Relaxed crystal structures

Pd6Si2B (P-62m), relaxed in r2SCAN:
{"group": "P-62m", "cell": {"a": 6.577, "c": 3.166}, "sites": [["Pd", "3f", 0.2444, 0, 0], ["Pd", "3g", 0.5968, 0, 0.5], ["Si", "2c", "1/3", "2/3", 0], ["B", "1b", 0, 0, 0.5]]}

Ni6Si2B (P-62m), relaxed in PBEsol:
{"group": "P-62m", "cell": {"a": 6.068, "c": 2.812}, "sites": [["Ni", "3f", 0.2455, 0, 0], ["Ni", "3g", 0.6114, 0, 0.5], ["Si", "2c", "1/3", "2/3", 0], ["B", "1b", 0, 0, 0.5]]}

V6Si2B (P-62m), relaxed in r2SCAN:
{"group": "P-62m", "cell": {"a": 6.486, "c": 3.033}, "sites": [["V", "3f", 0.243, 0, 0], ["V", "3g", 0.6296, 0, 0.5], ["Si", "2c", "1/3", "2/3", 0], ["B", "1b", 0, 0, 0.5]]}

Nb6Si2B (P-62m), relaxed in r2SCAN:
{"group": "P-62m", "cell": {"a": 6.921, "c": 3.382}, "sites": [["Nb", "3f", 0.2444, 0, 0], ["Nb", "3g", 0.6109, 0, 0.5], ["Si", "2c", "1/3", "2/3", 0], ["B", "1b", 0, 0, 0.5]]}

Rh6Si2B (P-62m), relaxed in r2SCAN:
{"group": "P-62m", "cell": {"a": 6.823, "c": 2.776}, "sites": [["Rh", "3f", 0.2393, 0, 0], ["Rh", "3g", 0.5965, 0, 0.5], ["Si", "2c", "1/3", "2/3", 0], ["B", "1b", 0, 0, 0.5]]}

Pt6Si2B (P-62m), relaxed in r2SCAN:
{"group": "P-62m", "cell": {"a": 6.368, "c": 3.52}, "sites": [["Pt", "3f", 0.2616, 0, 0], ["Pt", "3g", 0.614, 0, 0.5], ["Si", "2c", "1/3", "2/3", 0], ["B", "1b", 0, 0, 0.5]]}

Pd6In2B (P-3m1), relaxed in r2SCAN:
{"group": "P-3m1", "cell": {"a": 5.742, "c": 4.779}, "sites": [["Pd", "6i", 0.1692, 0.8308, 0.2565], ["In", "2d", "1/3", "2/3", 0.7601], ["B", "1a", 0, 0, 0]]}

Pd6In2B (I4/mmm), relaxed in r2SCAN:
{"group": "I4/mmm", "cell": {"a": 4.191, "c": 15.716}, "sites": [["Pd", "4c", 0, 0.5, 0], ["Pd", "4d", 0, 0.5, 0.25], ["Pd", "4e", 0, 0, 0.371], ["In", "4e", 0, 0, 0.1333], ["B", "2b", 0, 0, 0.5]]}
